Relaxed surfaces of GaSbTi4O12 (Immm)

Miller indices refer to the conventional cell with roughly a = 6.5 Å, b = 19.5 Å, c = 5.9 Å. A slab's termination, or an adsorbate's site, needn't be the most stable one. Unless it was free, the lattice is the bulk crystal's, which may come from another functional.

A (100) slab (8 Ga, 96 O, 8 Sb and 32 Ti atoms), relaxed in r2SCAN:
144
Lattice="5.9531 0 0 0 19.5523 0 0 0 27.0173" pbc="T T F"
O 0 0 7.272
O 2.977 0 7.273
O 0 6.536 7.263
O 2.977 6.511 7.336
O 0 13.016 7.263
O 2.977 13.041 7.336
Ti 1.489 0 8.32
Ti 4.464 0 8.32
O 1.495 4.475 8.395
O 4.458 4.475 8.395
Ti 1.459 6.571 8.359
Ti 4.494 6.571 8.359
Ti 1.459 12.982 8.359
Ti 4.494 12.982 8.359
O 1.495 15.077 8.395
O 4.458 15.077 8.395
O 1.488 2.012 8.452
O 4.465 2.012 8.452
O 1.487 8.566 8.462
O 4.466 8.566 8.462
O 1.487 10.987 8.462
O 4.466 10.987 8.462
O 1.488 17.541 8.452
O 4.465 17.541 8.452
Sb 0 3.276 8.747
Sb 0 16.276 8.747
Ga 2.977 3.284 8.78
Ti 0 9.776 8.824
Ti 2.977 9.776 8.817
Ga 2.977 16.268 8.78
O 0 0 9.806
O 2.977 0 9.801
O 0 6.483 9.758
O 2.977 6.494 9.826
O 0 13.069 9.758
O 2.977 13.058 9.826
O 0 3.261 10.65
O 0 9.776 10.613
O 2.977 9.776 10.605
O 0 16.291 10.65
O 2.977 3.258 10.654
O 2.977 16.294 10.654
Ti 0 0 11.627
Ti 2.977 0 11.62
Ga 0 6.507 11.63
Ga 0 13.045 11.63
O 1.487 1.268 11.836
O 4.466 1.268 11.836
Sb 2.977 6.514 11.762
O 1.479 7.815 11.845
O 4.475 7.815 11.845
O 1.479 11.738 11.845
O 4.475 11.738 11.845
Sb 2.977 13.038 11.762
O 1.487 18.284 11.836
O 4.466 18.284 11.836
O 1.479 5.217 11.878
O 4.474 5.217 11.878
O 1.479 14.335 11.878
O 4.474 14.335 11.878
Ti 1.543 3.244 11.988
Ti 4.41 3.244 11.988
Ti 1.483 9.776 12.034
Ti 4.47 9.776 12.034
Ti 1.543 16.308 11.988
Ti 4.41 16.308 11.988
O 0 3.232 13.197
O 2.977 3.238 13.169
O 0 9.776 13.162
O 2.977 9.776 13.156
O 0 16.32 13.197
O 2.977 16.314 13.169
O 0 6.538 13.848
O 2.977 6.544 13.821
O 0 13.014 13.848
O 2.977 13.009 13.821
O 0 0 13.861
O 2.977 0 13.855
Ti 1.494 0 14.983
Ti 4.46 0 14.983
Ti 1.434 6.532 15.029
Ti 4.519 6.532 15.029
Ti 1.434 13.02 15.029
Ti 4.519 13.02 15.029
O 1.498 4.559 15.139
O 4.456 4.559 15.139
O 1.498 14.993 15.139
O 4.456 14.993 15.139
O 1.498 1.962 15.173
O 4.455 1.962 15.173
O 1.49 8.508 15.182
O 4.464 8.508 15.182
O 1.49 11.044 15.182
O 4.464 11.044 15.182
O 1.498 17.591 15.173
O 4.455 17.591 15.173
Sb 0 3.262 15.255
Sb 0 16.29 15.255
Ga 2.977 3.269 15.387
Ti 0 9.776 15.398
Ti 2.977 9.776 15.39
Ga 2.977 16.283 15.387
O 0 0 16.412
O 2.977 0 16.404
O 0 6.518 16.363
O 2.977 6.515 16.367
O 0 13.035 16.363
O 2.977 13.037 16.367
O 0 3.282 17.192
O 0 9.776 17.216
O 2.977 9.776 17.211
O 0 16.27 17.192
O 2.977 3.293 17.26
O 2.977 16.26 17.26
Ti 0 0 18.2
Ti 2.977 0 18.193
Ga 0 6.492 18.237
Ga 0 13.06 18.237
Sb 2.977 6.5 18.27
Sb 2.977 13.052 18.27
O 1.489 1.21 18.555
O 4.464 1.21 18.555
O 1.481 5.301 18.622
O 4.472 5.301 18.622
O 1.488 7.764 18.565
O 4.465 7.764 18.565
O 1.488 11.788 18.565
O 4.465 11.788 18.565
O 1.481 14.251 18.622
O 4.472 14.251 18.622
O 1.489 18.342 18.555
O 4.464 18.342 18.555
Ti 1.518 3.206 18.658
Ti 4.435 3.206 18.658
Ti 1.488 9.776 18.698
Ti 4.466 9.776 18.698
Ti 1.518 16.347 18.658
Ti 4.435 16.347 18.658
O 0 3.265 19.682
O 0 9.776 19.745
O 2.977 9.776 19.746
O 0 16.288 19.682
O 2.977 3.24 19.754
O 2.977 16.312 19.754

A (010) slab (4 Ga, 48 O, 4 Sb and 16 Ti atoms), relaxed in r2SCAN:
72
Lattice="5.9531 0 0 0 6.519 0 0 0 33.5751" pbc="T T F"
O 1.487 0 7.221
O 4.466 0 7.221
Ga 0 0 8.299
Sb 2.977 0 8.38
O 0 2.041 8.544
O 2.977 2.05 8.508
O 0 4.478 8.544
O 2.977 4.469 8.508
Ti 1.446 3.259 8.832
Ti 4.507 3.259 8.832
O 1.531 0 9.855
O 4.422 0 9.855
O 1.489 3.259 10.642
O 4.464 3.259 10.642
Ti 1.487 0 11.706
Ti 4.466 0 11.706
O 0 1.287 11.843
O 0 5.232 11.843
O 2.977 1.292 11.867
O 2.977 5.227 11.867
Ti 0 3.259 12.007
Ti 2.977 3.259 12.01
O 1.484 3.259 13.181
O 4.469 3.259 13.181
O 1.478 0 13.819
O 4.475 0 13.819
Ga 0 0 15.05
Sb 2.977 0 15.056
O 0 2.011 15.178
O 2.977 2.001 15.168
O 0 4.508 15.178
O 2.977 4.518 15.168
Ti 1.439 3.259 15.266
Ti 4.514 3.259 15.266
O 1.491 0 16.399
O 4.462 0 16.399
O 1.485 3.259 17.176
O 4.468 3.259 17.176
Ti 1.538 0 18.309
Ti 4.415 0 18.309
O 2.977 1.248 18.397
O 0 1.258 18.407
O 0 5.261 18.407
O 2.977 5.271 18.397
Sb 0 3.259 18.519
Ga 2.977 3.259 18.525
O 1.498 3.259 19.756
O 4.455 3.259 19.756
O 1.493 0 20.395
O 4.461 0 20.395
Ti 0 0 21.565
Ti 2.977 0 21.568
O 0 1.967 21.708
O 2.977 1.973 21.732
O 2.977 4.546 21.732
O 0 4.552 21.708
Ti 1.49 3.259 21.869
Ti 4.464 3.259 21.869
O 1.487 0 22.933
O 4.466 0 22.933
O 1.446 3.259 23.72
O 4.508 3.259 23.72
Ti 1.531 0 24.743
Ti 4.422 0 24.743
O 2.977 1.218 25.031
O 2.977 5.301 25.031
O 0 1.21 25.067
O 0 5.309 25.067
Sb 0 3.259 25.195
Ga 2.977 3.259 25.276
O 1.489 3.259 26.354
O 4.464 3.259 26.354
